Relaxed structures: amorphous SiO2/HfO2 with an oxide layer of 75% Ti and 25% Ba

Each slab has the added oxide between SiO2 below and HfO2 above. Learned potentials melted, quenched and relaxed it. DFT then relaxed only its middle, for up to 12 steps.

A slab (Ba2Hf24O110Si24Ti6), relaxed in r2SCAN:
166
Lattice="10.5 0 0 0 10.5 0 0 0 29" pbc="T T F"
O 4.05 3.231 5.176
O 6.595 4.036 5.248
O 1.349 4.02 5.428
O 7.47 6.649 5.439
O 6.12 1.372 5.585
O 5.039 7.69 5.594
O 3.249 5.728 5.659
Si 5.555 2.891 5.76
O 9.084 4.483 5.847
O 6.96 9.418 5.795
Si 2.902 4.169 5.908
Si 7.578 5.099 6.013
Si 6.583 7.89 6.075
O 8.576 0.774 6.267
Si 0.034 3.964 6.413
Si 3.808 7.034 6.423
Si 7.029 0.372 6.521
O 2.605 8.134 6.532
O 0.008 2.388 6.8
O 0.534 10.145 6.764
Si 9.966 0.881 7.077
O 5.448 2.96 7.367
Si 1.488 8.949 7.418
O 2.979 3.756 7.5
O 6.995 5.216 7.548
O 0.316 5.029 7.604
O 6.71 7.757 7.699
O 4.504 6.445 7.797
O 0.514 7.755 7.974
O 6.599 0.377 8.146
Si 4.164 3.02 8.324
Si 6.077 6.374 8.266
O 2.411 9.719 8.504
O 9.461 0.794 8.607
Si 0.559 6.25 8.615
O 3.743 1.508 8.732
O 1.312 1.66 9.135
Si 2.537 0.642 9.247
O 2.048 6.008 9.285
Si 6.285 0.131 9.73
Si 10.353 1.461 9.78
O 4.401 3.652 9.796
O 6.115 6.153 9.827
O 10.038 6.335 9.899
O 5.131 9.478 9.925
O 9.846 2.846 10.386
O 5.804 1.453 10.542
O 2.989 8.043 10.535
Si 2.617 6.492 10.731
O 7.544 10.176 10.689
O 2.835 0.093 10.751
Si 3.863 9.31 10.92
O 0.066 0.426 10.956
Si 5.552 5.723 11.261
Ti 4.881 2.743 11.427
O 8.252 4.471 11.417
O 3.97 5.953 11.41
Si 10.43 6.837 11.407
O 0.22 8.42 11.428
Si 9.105 3.151 11.806
O 1.393 6.206 11.776
O 5.779 4.268 11.865
Si 0.107 9.85 12.125
Si 7.821 0.262 12.189
O 8.211 1.837 12.163
O 3.368 2.083 12.207
O 6.622 6.57 12.218
Si 7.947 5.604 12.534
O 9.295 6.519 12.511
O 4.124 9.494 12.501
O 9.129 9.963 12.79
Ti 3.011 0.488 13.004
O 10.025 3.488 13.08
O 1.245 10.273 13.197
O 6.751 10.481 13.368
O 5.684 2.397 13.499
O 7.608 4.912 13.94
O 2.035 3.384 14.524
O 4.519 4.684 14.536
O 3.873 0.648 14.552
Ti 5.703 0.944 14.643
Ti 6.176 3.972 14.718
Ba 6.012 7.633 14.811
Hf 0.211 4.11 14.874
O 8.631 8.16 15.175
Ba 9.182 0.224 15.332
Ti 3.093 4.294 15.664
O 1.61 5.495 15.68
O 6.548 2.309 15.789
O 9.646 5.659 15.803
O 6.091 9.987 15.946
O 10.471 2.542 16.044
O 6.346 5.07 16.192
Si 9.221 7.143 16.232
O 3.065 2.989 17.039
O 10.467 7.762 17.206
O 3.411 5.452 17.366
O 0.081 0.239 17.525
O 8.088 7.092 17.467
O 7.933 0.543 17.617
Hf 1.24 2.116 17.586
O 5.58 7.597 17.649
O 2.475 0.323 17.663
Hf 1.388 6.071 17.654
O 2.439 7.898 17.702
O 8.185 4.036 17.845
Hf 6.897 2.412 17.86
Hf 6.339 9.596 17.932
O 0.886 4.102 18.094
Hf 6.527 5.671 18.087
Ti 1.297 9.35 18.171
O 5.438 0.97 18.266
O 5.533 3.716 18.442
Hf 3.659 4.212 18.982
Hf 3.969 7.485 19.088
Hf 3.738 0.526 19.209
Hf 9.23 0.489 19.175
O 10.401 2.166 19.212
Hf 9.568 4.087 19.235
O 10.373 6.002 19.181
Hf 9.137 7.544 19.209
O 4.897 9.306 19.339
O 10.374 9.202 19.447
O 5.031 5.847 19.479
O 7.763 9.254 19.497
O 2.751 2.337 19.576
O 2.475 5.898 19.606
O 7.853 2.168 19.665
O 7.84 5.884 19.691
O 2.429 9.396 19.692
O 3.716 0.571 21.294
O 8.964 0.571 21.287
O 3.713 4.067 21.295
O 8.963 4.068 21.29
O 3.711 7.565 21.288
O 8.96 7.566 21.283
O 1.186 0.57 21.488
O 6.433 0.566 21.485
O 1.183 4.068 21.489
O 6.432 4.065 21.487
O 1.179 7.568 21.478
O 6.431 7.567 21.477
Hf 2.3 2.32 21.779
Hf 7.548 2.317 21.772
Hf 2.297 5.819 21.772
Hf 7.547 5.817 21.766
Hf 2.297 9.317 21.77
Hf 7.547 9.316 21.764
Hf 4.961 0.564 22.879
Hf 10.21 0.566 22.875
Hf 4.961 4.066 22.88
Hf 10.208 4.067 22.878
Hf 4.96 7.565 22.872
Hf 10.208 7.567 22.87
O 8.911 2.319 23.249
O 3.661 5.82 23.25
O 8.91 5.822 23.245
O 3.663 9.315 23.245
O 8.912 9.318 23.24
O 0.854 2.318 23.302
O 3.662 2.32 23.258
O 6.105 2.314 23.299
O 0.852 5.82 23.296
O 6.105 5.818 23.294
O 0.854 9.314 23.295
O 6.106 9.313 23.295

A slab (Ba2Hf24O110Si24Ti6), relaxed in r2SCAN:
166
Lattice="10.5 0 0 0 10.5 0 0 0 29" pbc="T T F"
O 5.556 5.339 5.292
O 2.915 6.08 5.319
O 3.831 10.454 5.332
O 4.749 7.971 5.413
O 6.627 9.704 5.436
O 1.243 9.675 5.567
O 7.293 3.114 5.845
Si 4.431 6.442 5.798
O 9.223 9.119 5.835
Si 5.069 9.499 5.872
O 1.045 4.351 5.953
O 0.517 7.113 5.951
Si 2.395 0.167 6.13
O 1.891 1.73 6.185
Si 1.555 5.878 6.209
O 9.864 2.401 6.256
Si 6.113 4.17 6.291
Si 0.204 8.68 6.343
Si 7.862 9.688 6.512
Si 0.844 2.901 6.689
Si 8.362 2.306 6.822
O 4.822 3.277 6.763
O 8.015 0.734 7.001
O 4.457 6.346 7.412
O 5.171 9.845 7.471
O 6.718 4.893 7.63
O 2.683 10.059 7.617
O 7.599 8.615 7.727
O 1.917 5.953 7.79
O 0.293 8.938 7.95
Si 4.509 2.993 8.343
O 8.348 3.036 8.293
O 0.941 3.118 8.303
O 3.85 1.557 8.542
Si 3.371 5.82 8.475
Si 4.021 10.445 8.452
Si 7.117 3.914 8.873
O 3.652 4.265 8.892
O 5.906 2.887 9.158
Si 8.041 8.239 9.209
O 8.726 6.741 9.402
Si 0.224 8.999 9.54
Si 0.748 3.467 9.905
O 3.676 6.65 9.857
O 9.13 9.234 9.88
O 4.209 9.891 9.928
O 1.024 10.332 9.916
O 7.193 4.844 10.162
O 1.381 4.955 10.166
O 0.895 7.69 10.222
O 6.741 7.79 10.15
Si 7.533 6.386 10.498
O 9.772 3.636 10.602
O 1.44 2.259 10.776
Si 1.086 6.295 11.053
Si 1.247 0.716 11.246
Si 3.839 6.788 11.486
Si 3.996 9.881 11.527
O 2.6 0.115 11.925
Ti 9.163 4.63 12.039
O 10.324 6.085 11.999
O 4.015 8.331 11.959
O 7.867 6.244 12.055
O 2.35 6.452 12.07
O 10.453 0.399 12.16
O 4.98 5.875 12.182
O 5.181 0.106 12.318
O 7.754 0.293 12.694
O 7.521 3.932 12.68
Si 9.288 0.255 13.28
Si 6.304 0.371 13.434
Ti 6.385 5.425 13.351
O 9.818 4.129 13.662
O 9.33 9.279 13.97
O 6.166 1.841 14.054
O 9.449 1.557 14.231
O 6.879 6.925 14.293
Hf 8.035 3.04 14.487
Ba 1.48 8.43 14.625
O 1.569 0.47 14.738
O 6.244 4.286 14.749
O 6.215 9.694 14.653
Ti 8.111 8.106 14.862
Hf 0.011 4.977 15.391
O 9.514 6.948 15.395
O 3.751 3.61 15.541
O 3.96 8.351 15.62
O 1.783 5.923 15.652
O 4.353 0.621 15.823
Ti 0.72 1.435 15.819
Si 4.956 9.629 15.801
Hf 5.325 2.611 15.941
O 1.036 3.403 15.879
O 8.689 4.218 15.981
O 7.471 1.84 16.119
O 9.881 0.245 16.469
O 7.898 8.433 16.603
Hf 2.757 4.626 16.841
Ti 8.586 1.112 17.336
Ti 9.275 7.283 17.315
O 1.737 1.368 17.414
O 4.536 5.688 17.356
O 5.22 9.389 17.427
O 10.202 5.559 17.536
O 10.486 8.526 17.508
O 6.445 3.745 17.561
Hf 3.906 7.598 17.704
O 4.535 2.181 17.779
O 9.662 2.506 17.807
Hf 8.499 4.267 18.114
Hf 3.519 0.466 18.178
O 2.586 9.09 18.165
O 7.779 6.252 18.299
O 2.303 6.481 18.313
O 1.861 3.879 18.599
O 7.373 0.968 18.71
Hf 5.85 5.396 19.033
Hf 0.798 2.168 19.143
Hf 5.974 2.346 19.246
Ba 7.093 9.002 19.2
Hf 0.829 9.342 19.231
Hf 0.845 5.626 19.288
O 4.974 7.301 19.428
O 10.026 0.352 19.538
O 2.077 0.587 19.659
O 4.809 0.573 19.724
O 7.33 3.949 19.723
O 10.045 4.019 19.721
O 10.266 7.446 19.704
O 4.681 3.979 19.757
O 5.979 2.206 21.348
O 0.729 2.206 21.35
O 0.73 5.706 21.352
O 5.98 5.707 21.35
O 0.733 9.201 21.355
O 5.98 9.204 21.351
O 3.452 2.214 21.544
O 8.701 2.205 21.542
O 3.451 5.716 21.546
O 8.703 5.709 21.546
O 3.452 9.211 21.546
O 8.704 9.205 21.545
Hf 4.567 0.462 21.832
Hf 9.818 0.456 21.833
Hf 4.567 3.965 21.832
Hf 9.817 3.957 21.833
Hf 4.57 7.463 21.834
Hf 9.821 7.457 21.837
Hf 1.982 2.212 22.934
Hf 7.23 2.205 22.933
Hf 1.982 5.713 22.938
Hf 7.232 5.707 22.935
Hf 1.984 9.21 22.939
Hf 7.233 9.205 22.935
O 0.686 0.462 23.308
O 5.935 0.46 23.307
O 0.686 3.962 23.308
O 5.936 3.961 23.306
O 0.691 7.457 23.313
O 5.94 7.458 23.308
O 3.128 0.464 23.357
O 8.377 0.456 23.357
O 3.128 3.964 23.358
O 8.377 3.954 23.356
O 3.134 7.464 23.365
O 8.382 7.458 23.363

A slab (Ba2Hf24O110Si24Ti6), relaxed in r2SCAN:
166
Lattice="10.5 0 0 0 10.5 0 0 0 29" pbc="T T F"
O 7.792 6.409 5.282
O 9.318 0.576 5.396
O 6.5 4.325 5.435
O 5.131 6.697 5.39
O 0.735 9.336 5.42
O 4.4 3.028 5.472
O 9.634 3.344 5.566
O 7.236 1.981 5.721
O 1.735 3.892 5.657
O 2.828 7.731 5.679
O 10.344 5.91 5.773
Si 6.416 5.857 5.857
Si 5.953 2.95 6.037
O 9.013 8.357 6.036
Si 8.843 1.992 6.056
Si 9.833 9.723 6.132
Si 0.259 4.372 6.177
Si 9.035 6.769 6.238
Si 2.049 9.017 6.277
Si 3.193 3.701 6.386
O 2.794 10.474 6.385
Si 3.943 6.858 6.493
O 3.531 5.275 6.867
O 3.059 2.506 7.508
O 6.294 5.914 7.486
O 9.304 1.963 7.625
O 5.747 2.725 7.626
Si 2.815 0.906 7.737
O 4.352 7.884 7.729
O 9.842 10.011 7.732
O 0.318 4.396 7.804
O 8.743 6.346 7.81
O 1.593 8.544 7.76
O 1.346 0.961 8.428
Si 10.226 0.905 8.459
O 3.918 0.04 8.623
Si 7.461 5.685 8.588
O 7.516 4.09 8.905
Si 4.223 8.957 8.953
Si 6.099 3.27 9.099
Si 0.952 4.867 9.24
O 1.387 6.421 9.18
Si 1.548 8.001 9.265
O 4.945 4.324 9.539
O 2.295 4.072 9.691
O 5.65 8.892 9.661
O 7.145 6.615 9.867
O 2.975 8.478 9.908
O 9.794 0.632 10.009
O 0.295 8.628 10.062
O 6.122 2.062 10.168
O 8.142 9.038 10.256
O 10.357 4.678 10.416
Si 6.831 8.104 10.409
Si 3.673 4.228 10.555
Si 9.605 9.615 10.589
O 3.913 2.841 11.402
O 3.678 5.54 11.489
Si 5.327 2 11.617
Si 10.391 4.863 12.044
O 6.352 7.986 11.951
O 4.985 0.563 12.21
O 9.832 9.539 12.193
O 9.733 6.32 12.394
O 1.853 7.68 12.395
O 1.402 4.932 12.645
O 6.289 5.369 12.593
O 6.33 2.766 12.653
O 9.658 3.558 12.653
Ti 0.059 7.914 12.814
Ba 2.596 0.029 12.984
Ti 2.723 6.167 12.961
Si 6.121 6.876 13.121
Si 6.228 4.083 13.601
O 0.739 1.66 13.843
O 4.607 7.015 13.761
Si 9.832 2.491 13.866
Ba 6.779 10.32 14.109
O 8.511 1.654 14.217
O 7.289 7.267 14.172
O 4.788 4.004 14.367
O 0.262 8.303 14.488
O 7.397 4.29 14.685
O 2.32 6.389 14.82
O 3.231 1.375 15.181
O 10.056 3.247 15.336
Ti 4.375 2.711 15.679
O 6.119 2.051 15.82
Hf 1.34 2.216 15.818
O 2.613 3.769 15.815
O 9.659 6.532 15.935
Hf 4.067 7.152 15.866
Ti 8.066 7.302 15.854
O 5.643 8.477 15.919
Hf 7.988 2.92 16.026
Ti 0.95 7.188 15.958
O 2.552 8.525 16.042
O 8.421 9.044 16.121
O 0.909 0.521 17.015
O 8.784 1.396 17.169
O 4.133 5.526 17.154
O 1.386 5.88 17.225
O 7.226 6.9 17.496
Hf 9.639 10.036 17.451
O 4.064 2.832 17.597
O 1.127 3.083 17.688
Ti 2.696 4.267 17.679
O 0.591 8.345 17.709
O 7.9 3.936 17.764
O 4.165 7.873 17.837
Hf 6.071 8.912 17.894
Hf 2.647 9.294 17.998
O 4.594 10.357 18.066
O 7.544 10.118 18.472
Hf 7.757 5.54 18.898
Hf 0.968 6.645 19.083
O 2.41 0.34 19.215
Hf 4.211 1.544 19.168
Hf 7.998 1.514 19.152
Hf 0.84 1.686 19.165
Hf 4.441 6.38 19.244
O 9.864 0.172 19.297
O 2.611 5.366 19.312
O 9.552 6.371 19.285
O 5.932 5.186 19.514
O 6.119 2.168 19.563
O 2.422 8.042 19.617
O 9.57 2.712 19.698
O 2.604 2.756 19.715
O 5.88 7.959 19.652
O 0.809 1.479 21.306
O 4.306 1.48 21.306
O 7.807 1.481 21.308
O 0.809 6.731 21.298
O 4.309 6.732 21.298
O 7.81 6.732 21.3
O 0.809 4.006 21.496
O 4.306 4.006 21.493
O 7.808 4.008 21.496
O 0.808 9.258 21.496
O 4.314 9.259 21.495
O 7.812 9.261 21.492
Hf 2.557 2.889 21.788
Hf 6.056 2.892 21.785
Hf 9.557 2.891 21.787
Hf 2.561 8.143 21.779
Hf 6.062 8.143 21.779
Hf 9.559 8.143 21.782
Hf 0.809 0.226 22.89
Hf 4.311 0.227 22.889
Hf 7.811 0.227 22.889
Hf 0.81 5.479 22.883
Hf 4.308 5.479 22.881
Hf 7.809 5.48 22.883
O 2.557 1.52 23.264
O 6.054 1.524 23.262
O 9.561 1.522 23.262
O 2.559 4.33 23.313
O 6.056 4.334 23.308
O 9.558 4.332 23.311
O 2.557 6.772 23.251
O 6.059 6.775 23.253
O 9.562 6.773 23.255
O 2.562 9.577 23.309
O 6.064 9.58 23.311
O 9.557 9.578 23.314

A slab (Ba2Hf24O110Si24Ti6), relaxed in r2SCAN:
166
Lattice="10.5 0 0 0 10.5 0 0 0 29" pbc="T T F"
O 3.676 7.601 5.307
O 3.082 10.198 5.44
O 5.307 5.463 5.522
O 2.122 2.226 5.603
O 2.661 4.949 5.597
O 0.123 4.007 5.798
O 5.762 9.239 5.813
Si 3.829 6.07 5.904
O 0.396 0.261 6.031
O 7.292 7.121 6.047
Si 4.127 9.036 5.986
O 7.866 4.524 6.055
O 8.358 9.813 6.11
Si 1.979 0.696 6.179
O 8.884 2.026 6.156
Si 1.704 3.715 6.16
Si 6.698 5.622 6.402
Si 9.169 3.607 6.48
Si 7.172 8.71 6.479
Si 9.377 0.523 6.609
O 3.804 6.419 7.486
O 4.008 9.13 7.602
O 2.336 0.606 7.774
O 1.901 3.538 7.762
O 6.119 5.39 7.954
O 9.402 3.874 8.066
O 7.287 8.563 8.113
O 9.405 0.626 8.235
O 8.967 6.445 8.349
Si 3.455 10.267 8.598
Si 4.685 5.792 8.677
Si 9.754 5.168 8.97
O 0.86 5.498 9.023
Si 8.414 7.812 9.024
O 4.608 0.813 9.12
Si 2.031 4.339 9.132
O 3.621 4.7 9.328
O 9.495 8.898 9.349
Si 9.223 10.475 9.662
O 2.542 9.659 9.841
O 7.644 0.452 9.947
O 4.811 6.885 9.885
Si 5.998 0.785 10.158
O 1.561 3.325 10.288
O 7.669 7.383 10.368
O 9.259 4.846 10.524
O 0.045 0.182 10.61
O 6.037 2.334 10.718
Si 1.285 9.546 10.924
O 6.013 4.995 10.996
O 5.692 10.164 11.266
Si 5.141 6.345 11.368
O 0.679 8.159 11.363
O 3.182 1.632 11.546
Si 1.95 2.717 11.711
Si 6.175 3.564 11.723
Si 7.581 7.584 11.941
Si 8.9 4.856 12.097
O 5.991 7.405 12.255
O 7.693 3.692 12.415
O 3.974 5.915 12.383
O 1.968 10.023 12.398
O 0.7 2.053 12.5
O 2.466 3.924 12.648
O 8.412 6.345 12.594
O 7.963 9.005 12.569
Si 3.157 0.55 12.776
O 5.135 3.58 12.995
Ti 6.295 9.999 13.01
O 10.022 4.507 13.189
Si 3.794 4.555 13.259
O 6.902 1.159 13.39
O 4.436 10.3 13.4
Ba 0.016 8.32 13.766
O 2.722 1.531 14.032
Ti 0.879 1.718 14.31
Ti 7.648 2.554 14.356
O 9.318 2.245 14.46
O 3.628 4.804 14.82
O 6.371 9.034 14.757
Ti 10.034 4.39 15.049
O 7.986 4.615 15.138
O 0.912 0.121 15.158
O 0.397 5.947 15.212
O 0.873 3.12 15.54
Ba 4.426 0.945 15.812
O 7.123 1.804 15.966
O 5.772 6.134 16.118
O 9.167 10.05 16.067
Ti 6.081 8.229 16.282
Si 7.295 5.514 16.364
O 4.446 8.915 16.596
O 7.992 6.999 16.689
O 0.472 8.192 16.739
Hf 3.98 4.957 16.76
Ti 8.159 0.639 16.939
O 4.931 3.228 16.874
Hf 0.871 6.26 17.139
Hf 0.603 10.141 17.103
O 9.99 4.523 17.177
O 2.861 6.765 17.168
O 7.1 9.562 17.403
O 2.194 1.455 17.519
O 2.138 4.472 17.543
O 9.802 1.516 17.629
O 7.391 4.524 17.633
Hf 0.862 2.977 17.838
O 4.959 0.997 18.366
Hf 8.628 8.004 18.442
Hf 3.562 8.205 18.352
O 2.126 9.602 18.41
O 5.696 7.958 18.502
Hf 5.711 2.957 18.696
O 4.967 4.923 18.675
O 10.11 6.624 18.736
O 9.791 9.717 18.782
O 7.527 1.14 18.924
Hf 8.898 4.844 19.08
Hf 6.065 10.021 19.216
Hf 2.935 0.881 19.409
O 7.719 6.5 19.528
O 10.471 3.623 19.605
Hf 9.493 1.013 19.715
O 0.929 1.333 19.701
Hf 5.657 6.332 19.802
O 4.025 2.705 19.859
O 7.448 3.629 19.916
O 3.848 7.04 19.949
O 4.134 9.652 19.867
O 7.646 9.016 19.955
O 2.304 5.021 21.494
O 5.806 5.023 21.495
O 9.295 5.022 21.497
O 2.302 10.269 21.489
O 5.802 10.272 21.483
O 9.293 10.271 21.486
O 2.306 2.492 21.682
O 5.803 2.495 21.688
O 9.301 2.495 21.685
O 2.305 7.742 21.685
O 5.808 7.741 21.688
O 9.304 7.741 21.685
Hf 0.554 3.608 21.974
Hf 4.055 3.608 21.976
Hf 7.552 3.611 21.979
Hf 0.554 8.856 21.97
Hf 4.057 8.855 21.969
Hf 7.554 8.857 21.969
Hf 2.304 1.019 23.072
Hf 5.803 1.017 23.072
Hf 9.3 1.021 23.071
Hf 2.305 6.271 23.077
Hf 5.806 6.27 23.082
Hf 9.303 6.272 23.081
O 0.555 4.974 23.449
O 0.547 10.224 23.442
O 4.056 10.222 23.442
O 7.549 10.224 23.443
O 0.555 2.165 23.494
O 4.051 2.164 23.501
O 7.552 2.166 23.501
O 4.055 4.974 23.451
O 7.551 4.975 23.459
O 0.555 7.417 23.5
O 4.055 7.416 23.499
O 7.557 7.419 23.504

A slab (Ba2Hf24O110Si24Ti6), relaxed in r2SCAN:
166
Lattice="10.5 0 0 0 10.5 0 0 0 29" pbc="T T F"
O 2.317 4.683 5.13
O 4.77 3.497 5.323
O 10.159 4.002 5.292
O 4.715 6.122 5.401
O 7.372 3.883 5.682
Si 3.841 4.795 5.722
O 1.594 2.268 5.904
Si 1.159 3.825 5.918
O 6.919 7.622 5.934
O 6.469 1.469 6.155
Si 6.066 3.047 6.206
Si 8.874 3.632 6.244
O 2.811 0.039 6.276
O 8.157 9.908 6.277
Si 5.41 7.195 6.41
O 8.982 2.022 6.537
O 4.389 8.449 6.478
O 9.612 7.793 6.691
Si 7.846 0.887 6.833
Si 8.081 8.376 6.818
Si 2.26 1.358 7.052
Si 3.17 9.232 7.169
O 3.602 4.779 7.321
O 1.856 8.238 7.336
O 1.033 4.197 7.505
O 8.996 4.578 7.566
O 5.712 3.369 7.778
Si 0.318 7.854 7.811
O 3.384 2.216 7.865
O 5.585 6.609 7.925
O 1.217 0.791 8.155
Si 4.162 3.597 8.264
O 7.768 0.681 8.418
Si 10.361 4.846 8.419
O 7.567 8.204 8.377
O 3.718 9.927 8.546
O 0.245 6.421 8.585
O 10.392 9.069 8.788
Si 6.718 6.938 9.058
Si 0.442 10.492 9.288
O 7.371 5.483 9.4
O 7.913 2.956 9.564
O 9.831 1.035 9.76
Si 8.268 1.407 9.768
O 3.986 4.049 9.773
Si 4.465 0.088 9.883
O 5.03 1.648 9.857
O 10.368 4.157 9.879
O 5.728 9.682 10.299
Si 7.439 4.239 10.418
O 1.385 10.104 10.525
O 6.279 7.296 10.572
Si 4.708 2.994 10.749
O 6.073 3.741 11.226
O 3.65 0.16 11.287
O 7.872 1.059 11.337
Si 10.066 4.041 11.507
Si 5.806 8.55 11.473
O 8.469 4.531 11.625
O 3.683 2.689 11.938
O 9.993 2.467 12.014
Si 1.079 10.045 12.106
O 4.394 8.189 12.17
O 9.997 10.231 12.261
Si 9.169 1.115 12.381
O 0.502 4.94 12.375
Si 3.353 1.197 12.503
O 6.814 8.942 12.685
O 1.493 8.626 12.774
O 1.833 0.785 12.872
Ti 3.149 8.248 13.499
O 4.362 1.079 13.737
O 8.693 1.077 13.922
Ba 6.608 2.87 13.989
Ba 0.001 6.296 14.23
O 2.974 6.718 14.32
Si 6.725 8.892 14.335
O 4.374 4.236 14.561
O 8.8 4.018 14.673
O 5.906 7.546 14.758
O 3.324 9.369 14.942
O 8.221 9.071 14.954
O 5.944 10.164 14.997
Ti 4.268 0.305 15.477
Hf 4.576 6.162 15.531
Ti 9.084 0.188 15.596
O 2.718 1.765 15.692
Ti 3.747 3.285 15.941
O 10.483 1.645 16.028
Ti 9.453 3.325 16.078
O 5.201 2.066 16.222
O 0.385 4.558 16.233
O 10.48 9.479 16.248
O 8.005 1.621 16.317
O 6.088 5.007 16.29
O 3.207 5.085 16.634
O 4.702 7.298 17.319
Hf 1.453 1.546 17.453
O 8.339 3.97 17.533
O 5.151 10.239 17.497
O 2.589 10.308 17.552
Hf 6.489 1.37 17.705
O 7.724 10.036 17.72
O 2.905 3.084 17.816
O 1.868 6.963 17.822
Hf 1.105 8.885 17.8
Hf 1.486 4.881 17.874
O 7.467 6.815 17.86
Ti 6.568 4.99 17.98
Hf 6.263 8.507 18.042
O 0.388 3.021 18.435
O 6.019 3.248 18.387
O 0.245 0.264 18.584
O 10.259 5.394 19.033
O 10.057 8.364 18.965
O 5.026 5.303 19.126
Hf 3.627 6.901 19.106
Hf 9.177 3.53 19.282
Hf 8.869 6.796 19.312
Hf 8.995 10.198 19.272
Hf 3.798 10.352 19.258
Hf 4.187 3.255 19.379
O 5.148 1.366 19.46
O 8.127 1.623 19.47
O 4.968 8.533 19.526
O 2.593 1.518 19.742
O 2.576 5.059 19.697
O 2.423 8.671 19.677
O 7.764 5.04 19.796
O 7.647 8.569 19.781
O 3.669 3.327 21.383
O 8.919 3.324 21.386
O 3.664 6.834 21.381
O 8.916 6.823 21.385
O 3.671 10.325 21.378
O 8.922 10.318 21.386
O 1.143 3.327 21.574
O 6.396 3.325 21.58
O 1.14 6.827 21.574
O 6.391 6.825 21.577
O 1.145 10.326 21.573
O 6.396 10.325 21.579
Hf 2.261 1.576 21.864
Hf 7.511 1.574 21.872
Hf 2.257 5.079 21.865
Hf 7.508 5.077 21.871
Hf 2.26 8.577 21.863
Hf 7.509 8.575 21.87
Hf 4.924 3.324 22.967
Hf 10.176 3.324 22.967
Hf 4.921 6.826 22.965
Hf 10.174 6.825 22.967
Hf 4.924 10.323 22.964
Hf 10.179 10.322 22.966
O 3.632 1.577 23.335
O 8.885 1.577 23.341
O 3.629 5.08 23.336
O 8.882 5.077 23.34
O 3.631 8.581 23.336
O 8.882 8.574 23.343
O 0.825 1.574 23.387
O 6.072 1.574 23.393
O 0.822 5.076 23.39
O 6.069 5.075 23.393
O 0.824 8.575 23.39
O 6.072 8.573 23.392
